Relaxed point defects in CoNi3Si4 (Pm)

Each is one defect in a periodic cell, named by the atoms that it adds and removes. Nearby atoms may have rearranged, and its site needn't be the most stable one. Unless it was free, the lattice is the bulk crystal's, which may come from another functional.

One Co vacancy (Co7Ni24Si32), relaxed in PBEsol:
63
Lattice="-5.1136 6.4959 -5.6235 -5.1136 -6.4959 -5.6235 -5.1453 -6.4959 5.6217" pbc="T T T"
Ni -10.175 -1.62 -7.776
Si -8.579 -3.241 -7.139
Si -8.584 0 -7.118
Si -11.802 -4.887 -6.238
Si -6.648 -4.912 -6.188
Si -6.665 -1.637 -6.216
Si -6.665 1.637 -6.216
Co -10.245 -6.496 -5.605
Co -10.25 -3.253 -5.635
Co -5.117 -3.32 -5.611
Co -5.117 3.32 -5.611
Ni -12.795 -6.496 -4.941
Ni -7.719 -6.496 -4.943
Ni -7.694 -3.246 -4.947
Ni -7.694 0 -4.949
Si -4.192 -4.986 -4.389
Si -9.315 -1.624 -4.363
Si -4.181 -1.645 -4.364
Si -4.181 1.645 -4.364
Si -4.192 4.986 -4.389
Si -9.321 -4.859 -4.348
Si -6.033 -6.496 -3.477
Si -11.142 -3.246 -3.473
Si -6.003 -3.238 -3.454
Si -5.988 0 -3.47
Si -6.003 3.238 -3.454
Si -11.104 -6.496 -3.433
Ni -12.75 -8.105 -2.819
Ni -7.631 -8.14 -2.813
Ni -12.75 -4.887 -2.819
Ni -7.631 -4.852 -2.813
Ni -7.636 -1.578 -2.807
Ni -7.636 1.578 -2.807
Ni -5.061 -4.876 -2.153
Ni -10.197 -1.617 -2.153
Ni -10.174 -8.15 -2.132
Ni -10.174 -4.842 -2.132
Ni -5.04 -1.617 -2.146
Ni -5.04 1.617 -2.146
Si -8.603 -9.783 -1.503
Si -8.603 -6.496 -1.517
Si -3.465 -3.255 -1.515
Si -8.603 -3.209 -1.503
Si -3.457 0 -1.49
Si -8.701 0 -1.407
Si -6.701 -8.13 -0.607
Si -6.701 -4.862 -0.607
Si -6.688 -1.609 -0.614
Si -1.534 -1.584 -0.565
Co -10.26 -6.496 -0.006
Co -5.147 -6.496 -0.008
Co -5.137 -3.243 -0.011
Ni -7.72 -9.768 0.673
Ni -7.717 -6.496 0.666
Ni -2.581 -3.25 0.676
Ni -7.72 -3.223 0.673
Si -4.201 -4.872 1.26
Si -4.207 -1.637 1.276
Si -6.019 -6.496 2.153
Si -6.028 -3.25 2.15
Ni -7.632 -8.113 2.81
Ni -7.632 -4.879 2.81
Ni -5.083 -4.879 3.47

One Ni vacancy (Co8Ni23Si32), relaxed in PBEsol:
63
Lattice="-5.1136 6.4959 -5.6235 -5.1136 -6.4959 -5.6235 -5.1453 -6.4959 5.6217" pbc="T T T"
Ni -10.162 -1.612 -7.777
Si -8.601 -3.246 -7.119
Si -8.579 0 -7.139
Si -11.808 -4.986 -6.183
Si -6.688 -4.853 -6.236
Si -6.672 -1.628 -6.223
Si -6.672 1.628 -6.223
Co -10.257 -3.268 -5.626
Co -5.118 0 -5.627
Ni -7.692 -6.496 -4.975
Ni -12.817 -3.308 -4.97
Ni -7.7 0 -4.953
Ni -7.694 -3.25 -4.94
Si -4.133 -4.926 -4.397
Si -9.317 -1.628 -4.354
Si -4.172 -1.639 -4.367
Si -4.172 1.639 -4.367
Si -4.133 4.926 -4.397
Si -9.31 -4.887 -4.347
Si -11.282 -6.496 -3.605
Si -5.994 -6.496 -3.482
Si -11.122 -3.276 -3.465
Si -5.985 -3.249 -3.46
Si -5.997 0 -3.479
Si -5.985 3.249 -3.46
Ni -12.757 -8.136 -2.809
Ni -7.611 -8.119 -2.82
Ni -12.757 -4.856 -2.809
Ni -7.611 -4.873 -2.82
Ni -7.629 -1.612 -2.807
Ni -7.629 1.612 -2.807
Ni -10.2 -8.057 -2.168
Ni -10.2 -4.935 -2.168
Ni -5.049 -4.884 -2.154
Ni -10.191 -1.618 -2.153
Ni -5.052 -1.614 -2.145
Ni -5.052 1.614 -2.145
Si -8.618 -9.732 -1.529
Si -8.588 -6.496 -1.507
Si -8.618 -3.259 -1.529
Si -3.487 -3.25 -1.496
Si -3.444 0 -1.548
Si -8.601 0 -1.424
Si -6.689 -8.139 -0.601
Si -6.689 -4.853 -0.601
Si -1.574 -1.643 -0.613
Si -6.694 -1.51 -0.559
Co -10.261 -9.754 -0.009
Co -5.139 -6.496 -0.006
Co -10.261 -3.238 -0.009
Co -5.143 -3.228 -0.002
Co -5.096 0 -0.019
Co -0.051 0 -0.013
Ni -7.708 -6.496 0.669
Ni -7.703 -3.188 0.654
Ni -2.58 -3.246 0.684
Si -4.203 -4.868 1.269
Si -4.196 -1.609 1.277
Si -6.021 -6.496 2.153
Si -6.008 -3.22 2.159
Ni -7.63 -8.155 2.79
Ni -7.63 -4.837 2.79
Ni -5.077 -4.878 3.47

One Si vacancy (Co8Ni24Si31), relaxed in PBEsol:
63
Lattice="-5.1136 6.4959 -5.6235 -5.1136 -6.4959 -5.6235 -5.1453 -6.4959 5.6217" pbc="T T T"
Ni -10.153 -1.586 -7.768
Si -8.598 -3.243 -7.14
Si -8.513 0.085 -7.099
Si -11.794 -4.872 -6.229
Si -6.657 -4.872 -6.234
Si -6.74 -1.564 -6.224
Co -5.142 -3.161 -5.654
Co -5.142 6.409 -5.654
Co -10.26 -3.198 -5.629
Co -5.123 -0.095 -5.592
Co -10.242 -0.023 -5.627
Co -5.123 3.343 -5.592
Ni -12.834 -6.507 -4.993
Ni -7.71 -6.474 -4.966
Ni -7.71 -3.27 -4.966
Ni -7.73 0.048 -4.934
Si -4.219 -4.872 -4.457
Si -9.354 -4.872 -4.365
Si -4.259 1.624 -4.423
Si -9.293 -1.617 -4.342
Si -4.157 -1.615 -4.337
Si -4.157 4.863 -4.337
Si -11.166 -6.465 -3.47
Si -5.996 -6.494 -3.494
Si -11.166 -3.279 -3.47
Si -5.996 -3.25 -3.494
Si -6.021 -0.008 -3.473
Si -6.021 3.256 -3.473
Ni -12.815 -4.872 -2.924
Ni -12.754 -8.106 -2.821
Ni -7.626 -8.059 -2.81
Ni -7.618 -4.872 -2.839
Ni -7.626 -1.685 -2.81
Ni -7.626 1.624 -2.812
Ni -10.213 -8.077 -2.154
Ni -5.04 -4.872 -2.187
Ni -10.213 -1.667 -2.154
Ni -10.259 -4.872 -2.148
Ni -5.039 -1.662 -2.145
Ni -5.062 1.624 -2.149
Si -8.614 -9.707 -1.537
Si -8.645 -6.447 -1.494
Si -8.645 -3.297 -1.494
Si -3.4 -3.333 -1.475
Si -8.614 -0.037 -1.537
Si -3.484 -0.005 -1.517
Si -6.714 -8.082 -0.62
Si -6.654 -4.872 -0.63
Si -6.714 -1.661 -0.62
Si -1.627 -1.683 -0.601
Co -5.128 -3.225 -0.003
Co -5.147 -0.05 -0.006
Ni -7.721 -9.733 0.63
Ni -7.706 -6.44 0.671
Ni -7.706 -3.304 0.671
Ni -2.616 -3.296 0.69
Si -4.211 -4.872 1.265
Si -4.179 -1.631 1.281
Si -6.021 -6.501 2.168
Si -6.021 -3.243 2.168
Ni -7.641 -8.134 2.803
Ni -7.666 -4.872 2.793
Ni -5.068 -4.872 3.479
